Relaxed point defects in NbSc2AlC2 (P63/mmc)

Each is one defect in a periodic cell, named by the atoms that it adds and removes. Nearby atoms may have rearranged, and its site needn't be the most stable one. Unless it was free, the lattice is the bulk crystal's, which may come from another functional.

One interstitial He atom (Al14C28HeNb14Sc28), relaxed in r2SCAN with the lattice free:
85
Lattice="6.439 5.5764 0 1.6098 -8.3646 0 0 0 -20.0637" pbc="T T T"
Nb 3.219 -5.585 -20.061
Nb 8.042 -2.783 -20.061
Nb 6.447 0.004 -20.061
C 1.609 -4.659 -18.763
C 4.834 -4.652 -18.794
C 3.22 -1.859 -18.806
C 6.45 -1.853 -18.763
C 1.6 0.936 -18.763
C 4.832 0.936 -18.794
C 6.432 3.717 -18.794
Sc 3.246 -3.705 -17.56
Sc 1.608 -0.958 -17.56
Sc 4.805 -0.913 -17.56
Sc 1.61 -6.506 -17.475
Sc 6.418 -3.723 -17.516
Sc 3.235 1.844 -17.516
Sc 6.444 1.88 -17.516
He 1.61 -6.506 -15.113
Al 3.803 -5.109 -15.053
Al 1.823 -2.954 -15.054
Al 4.866 -2.521 -15.054
Al 2.97 -0.102 -15.054
Al 5.743 0.271 -15.053
Al 4.829 2.788 -15.054
Al 6.552 4.838 -15.053
Sc 1.61 -6.506 -12.631
Sc 6.418 -3.723 -12.591
Sc 3.235 1.844 -12.591
Sc 6.445 1.879 -12.591
Sc 3.245 -3.705 -12.547
Sc 1.608 -0.958 -12.547
Sc 4.805 -0.914 -12.547
C 1.609 -4.659 -11.343
C 4.833 -4.652 -11.314
C 3.22 -1.859 -11.301
C 6.45 -1.853 -11.343
C 1.6 0.936 -11.343
C 4.832 0.936 -11.314
C 6.432 3.717 -11.314
Nb 3.219 -5.585 -10.046
Nb 1.606 -2.794 -10.026
Nb 4.836 -2.788 -10.026
Nb 8.042 -2.784 -10.046
Nb 3.216 0.006 -10.026
Nb 6.446 0.004 -10.046
Nb 4.829 2.788 -10.042
C 1.61 -6.506 -8.757
C 3.221 -3.716 -8.749
C 6.439 -3.715 -8.748
C 1.61 -0.931 -8.749
C 4.828 -0.929 -8.749
C 3.217 1.857 -8.748
C 6.442 1.857 -8.748
Sc 4.829 -4.65 -7.494
Sc 1.612 -4.649 -7.496
Sc 3.22 -1.859 -7.488
Sc 6.44 -1.856 -7.496
Sc 1.607 0.929 -7.496
Sc 4.832 0.931 -7.494
Sc 6.436 3.719 -7.494
Al 3.22 -5.572 -5.022
Al 1.598 -2.79 -5.022
Al 4.837 -2.798 -5.022
Al 0.003 -0.002 -5.022
Al 3.224 0.012 -5.022
Al 6.436 -0.002 -5.022
Al 4.829 2.788 -5.022
Sc 3.22 -1.859 -2.555
Sc 4.829 -4.65 -2.549
Sc 1.612 -4.649 -2.547
Sc 6.44 -1.856 -2.547
Sc 1.607 0.929 -2.547
Sc 4.832 0.931 -2.549
Sc 6.436 3.719 -2.549
C 1.61 -6.506 -1.286
C 3.221 -3.716 -1.294
C 6.439 -3.715 -1.295
C 1.61 -0.931 -1.294
C 4.828 -0.929 -1.294
C 3.217 1.857 -1.295
C 6.442 1.857 -1.295
Nb 1.607 -2.795 -0.017
Nb 4.836 -2.788 -0.017
Nb 3.216 0.006 -0.017
Nb 4.829 2.788 -0.002
